Relaxed surfaces of NiVCuO4 (Cmcm)

Miller indices refer to the conventional cell with roughly a = 5.6 Å, b = 8.6 Å, c = 6.2 Å. A slab's termination, or an adsorbate's site, needn't be the most stable one. Unless it was free, the lattice is the bulk crystal's, which may come from another functional.

A (010) slab with CO added as an adsorbate (1 C, 8 Cu, 8 Ni, 33 O and 8 V atoms), relaxed in r2SCAN+U with the first 20 atoms held:
58
Lattice="5.6707 6.1563 0 -5.6707 6.1563 0 0 0 23.3913" pbc="T T F"
O -0.008 0.223 6.005
O -0.008 2.869 6.015
O -0.005 6.379 6.006
O -0.005 9.025 6.015
Cu -0.007 4.624 6.07
Cu -0.007 10.781 6.071
V -0.007 1.543 7.009
V -0.006 7.699 7.01
O -4.186 7.697 8.066
O -1.498 7.696 8.067
O 1.485 7.696 8.069
O 4.172 7.697 8.068
Ni -2.842 6.177 8.442
Ni 2.829 6.178 8.442
Ni -2.842 9.216 8.441
Ni 2.829 9.216 8.443
O -4.204 4.619 8.461
O -1.48 4.619 8.463
O 1.467 4.618 8.462
O 4.19 4.619 8.46
V -0.007 4.601 9.426
V -0.007 10.776 9.447
Cu -0.005 1.444 9.614
Cu -0.007 7.68 9.588
O -0.007 3.217 10.415
O -2.84 6.328 10.433
O 2.826 6.327 10.433
O -2.83 9.05 10.432
O 2.816 9.05 10.433
O -0.007 5.959 10.454
O -0.007 9.399 10.455
O -0.007 12.083 10.55
Cu -2.886 4.615 11.297
Cu 2.876 4.614 11.296
V -2.833 7.689 11.454
V 2.821 7.689 11.454
O -1.385 1.549 12.421
O 1.374 1.55 12.422
Ni -0.005 3.077 12.406
Ni -0.005 6.122 12.44
O -1.364 7.676 12.439
O 1.353 7.676 12.442
Ni -0.005 9.226 12.452
Ni -0.005 12.292 12.634
O -1.333 4.59 12.785
O 1.324 4.591 12.785
O -1.378 10.713 12.864
O 1.368 10.712 12.863
V -2.787 4.565 13.874
V 2.777 4.566 13.875
C -0.006 0.175 14.735
Cu -2.832 7.66 14.773
Cu 2.816 7.661 14.773
O -2.741 3.256 14.897
O 2.729 3.256 14.896
O -2.758 5.904 14.857
O 2.748 5.905 14.859
O -0.008 0.079 15.855

A (010) slab with CO added as an adsorbate (1 C, 8 Cu, 8 Ni, 33 O and 8 V atoms, net moment 2.7 μB), relaxed in r2SCAN+U with the first 20 atoms held:
58
Lattice="5.6707 6.1563 0 -5.6707 6.1563 0 0 0 23.3913" pbc="T T F"
O -0.008 0.223 6.005
O -0.008 2.869 6.015
O -0.005 6.379 6.006
O -0.005 9.025 6.015
Cu -0.007 4.624 6.07
Cu -0.007 10.781 6.071
V -0.007 1.543 7.009
V -0.006 7.699 7.01
O -4.186 7.697 8.066
O -1.498 7.696 8.067
O 1.485 7.696 8.069
O 4.172 7.697 8.068
Ni -2.842 6.177 8.442
Ni 2.829 6.178 8.442
Ni -2.842 9.216 8.441
Ni 2.829 9.216 8.443
O -4.204 4.619 8.461
O -1.48 4.619 8.463
O 1.467 4.618 8.462
O 4.19 4.619 8.46
V -0.007 4.599 9.424
V -0.007 10.778 9.452
Cu 0.004 1.43 9.624
Cu -0.004 7.676 9.591
O -0.007 3.211 10.408
O -2.853 6.324 10.437
O 2.836 6.32 10.438
O -2.827 9.045 10.424
O 2.811 9.048 10.427
O -0.008 5.955 10.454
O -0.008 9.395 10.453
O -0.007 12.076 10.558
Cu -2.925 4.612 11.283
Cu 2.923 4.599 11.287
V -2.827 7.691 11.458
V 2.814 7.691 11.454
O -1.404 1.569 12.419
O 1.387 1.562 12.423
Ni -0.008 3.074 12.403
Ni -0.006 6.117 12.44
O -1.36 7.675 12.448
O 1.349 7.67 12.445
Ni 0 9.219 12.449
Ni -0.011 12.291 12.676
O -1.329 4.587 12.782
O 1.32 4.587 12.78
O -1.391 10.702 12.842
O 1.391 10.675 12.863
V -2.771 4.555 13.875
V 2.764 4.565 13.867
C 0.012 0.148 14.661
Cu -2.851 7.668 14.724
O -2.754 5.912 14.835
O 2.752 5.914 14.836
Cu 2.839 7.67 14.76
O -2.706 3.264 14.922
O 2.72 3.263 14.901
O -5.641 6.166 15.78

A (010) slab with CO added as an adsorbate (1 C, 8 Cu, 8 Ni, 33 O and 8 V atoms), relaxed in r2SCAN+U with the first 20 atoms held:
58
Lattice="5.6707 6.1563 0 -5.6707 6.1563 0 0 0 23.3913" pbc="T T F"
O -0.008 0.223 6.005
O -0.008 2.869 6.015
O -0.005 6.379 6.006
O -0.005 9.025 6.015
Cu -0.007 4.624 6.07
Cu -0.007 10.781 6.071
V -0.007 1.543 7.009
V -0.006 7.699 7.01
O -4.186 7.697 8.066
O -1.498 7.696 8.067
O 1.485 7.696 8.069
O 4.172 7.697 8.068
Ni -2.842 6.177 8.442
Ni 2.829 6.178 8.442
Ni -2.842 9.216 8.441
Ni 2.829 9.216 8.443
O -4.204 4.619 8.461
O -1.48 4.619 8.463
O 1.467 4.618 8.462
O 4.19 4.619 8.46
V -0.007 4.613 9.433
V -0.008 10.78 9.431
Cu -0.001 1.54 9.595
Cu -0.018 7.696 9.592
O -2.843 6.34 10.436
O 2.839 6.347 10.448
O 2.839 9.047 10.448
O -2.843 9.053 10.436
O -0.008 9.418 10.449
O -0.011 3.255 10.464
O -0.008 5.975 10.451
O -0.012 12.137 10.463
Cu -2.849 4.619 11.293
Cu 2.821 4.618 11.292
V -2.844 7.697 11.466
V 2.816 7.697 11.483
O 1.352 1.54 12.436
Ni -0.009 6.138 12.45
O -1.374 7.697 12.437
O 1.329 7.697 12.387
Ni -0.009 9.255 12.449
O -1.381 1.54 12.524
Ni 0.009 3.106 12.466
Ni 0.009 12.287 12.465
O -1.344 4.625 12.804
O 1.339 4.626 12.812
O -1.344 10.768 12.803
O 1.339 10.767 12.811
V -2.831 4.578 13.866
V 2.841 4.658 13.866
O -2.791 3.149 14.688
O 2.882 6.088 14.688
Cu 4.002 7.697 14.654
Cu -2.815 7.697 14.818
O 2.837 3.333 14.888
O -2.836 5.903 14.888
C -0.322 1.544 15.826
O 0.382 1.549 16.717

A (010) slab with H2O added as an adsorbate (8 Cu, 2 H, 8 Ni, 33 O and 8 V atoms), relaxed in r2SCAN+U with the first 20 atoms held:
59
Lattice="5.6707 6.1563 0 -5.6707 6.1563 0 0 0 23.3913" pbc="T T F"
O -0.008 0.223 6.005
O -0.008 2.869 6.015
O -0.005 6.379 6.006
O -0.005 9.025 6.015
Cu -0.007 4.624 6.07
Cu -0.007 10.781 6.071
V -0.007 1.543 7.009
V -0.006 7.699 7.01
O -4.186 7.697 8.066
O -1.498 7.696 8.067
O 1.485 7.696 8.069
O 4.172 7.697 8.068
Ni -2.842 6.177 8.442
Ni 2.829 6.178 8.442
Ni -2.842 9.216 8.441
Ni 2.829 9.216 8.443
O -4.204 4.619 8.461
O -1.48 4.619 8.463
O 1.467 4.618 8.462
O 4.19 4.619 8.46
V -0.007 4.607 9.432
V -0.007 10.775 9.442
Cu -0.003 1.494 9.614
Cu -0.007 7.664 9.588
O -2.835 6.331 10.431
O 2.821 6.33 10.432
O -2.83 9.056 10.432
O 2.817 9.055 10.433
O -0.007 9.394 10.443
O -0.006 3.242 10.452
O -0.007 5.956 10.475
O -0.007 12.102 10.507
Cu -2.86 4.621 11.299
Cu 2.845 4.619 11.3
V -2.831 7.694 11.452
V 2.818 7.693 11.452
O -1.392 1.559 12.411
O 1.379 1.559 12.411
Ni -0.007 9.224 12.433
Ni -0.007 3.08 12.455
Ni -0.007 6.121 12.465
O -1.366 7.672 12.452
O 1.353 7.672 12.453
Ni 5.664 6.152 12.58
O -1.369 10.722 12.805
O 1.354 10.723 12.803
O -1.351 4.598 12.868
O 1.336 4.599 12.869
V -2.862 4.562 13.877
V 2.847 4.562 13.878
O -0.007 0.361 14.616
Cu -2.768 7.618 14.748
Cu 2.751 7.616 14.744
O -2.94 3.218 14.841
O 2.922 3.219 14.843
O -2.982 5.868 14.93
O 2.971 5.868 14.932
H -4.885 6.159 15.053
H 4.869 6.161 15.051

A (010) slab (8 Cu, 8 Ni, 32 O and 8 V atoms), relaxed in r2SCAN+U with the first 20 atoms held:
56
Lattice="5.6707 6.1563 0 -5.6707 6.1563 0 0 0 23.3913" pbc="T T F"
O -0.008 0.223 6.005
O -0.008 2.869 6.015
O -0.005 6.379 6.006
O -0.005 9.025 6.015
Cu -0.007 4.624 6.07
Cu -0.007 10.781 6.071
V -0.007 1.543 7.009
V -0.006 7.699 7.01
O -4.186 7.697 8.066
O -1.498 7.696 8.067
O 1.485 7.696 8.069
O 4.172 7.697 8.068
Ni -2.842 6.177 8.442
Ni 2.829 6.178 8.442
Ni -2.842 9.216 8.441
Ni 2.829 9.216 8.443
O -4.204 4.619 8.461
O -1.48 4.619 8.463
O 1.467 4.618 8.462
O 4.19 4.619 8.46
V -0.007 4.618 9.433
V -0.007 10.774 9.431
Cu -0.006 1.539 9.592
Cu -0.009 7.694 9.593
O -2.841 6.339 10.438
O 2.831 6.339 10.439
O -2.841 9.056 10.44
O 2.83 9.056 10.441
O -0.006 3.258 10.46
O -0.006 5.976 10.462
O -0.006 9.416 10.459
O -0.006 12.132 10.46
Cu -2.835 4.621 11.307
Cu 2.835 4.62 11.307
V -2.84 7.697 11.466
V 2.831 7.697 11.467
O -1.365 1.537 12.436
O 1.358 1.538 12.437
O -1.365 7.695 12.436
O 1.358 7.695 12.437
Ni -0.004 3.097 12.458
Ni -0.004 6.136 12.459
Ni -0.004 9.254 12.456
Ni -0.004 12.292 12.457
O -1.346 4.617 12.836
O 1.34 4.617 12.833
O -1.347 10.773 12.833
O 1.341 10.774 12.83
V -2.84 4.607 13.891
V 2.832 4.607 13.891
Cu -2.841 7.669 14.83
Cu 2.83 7.669 14.83
O -2.843 3.269 14.867
O 2.832 3.269 14.867
O -2.842 5.913 14.914
O 2.832 5.913 14.914
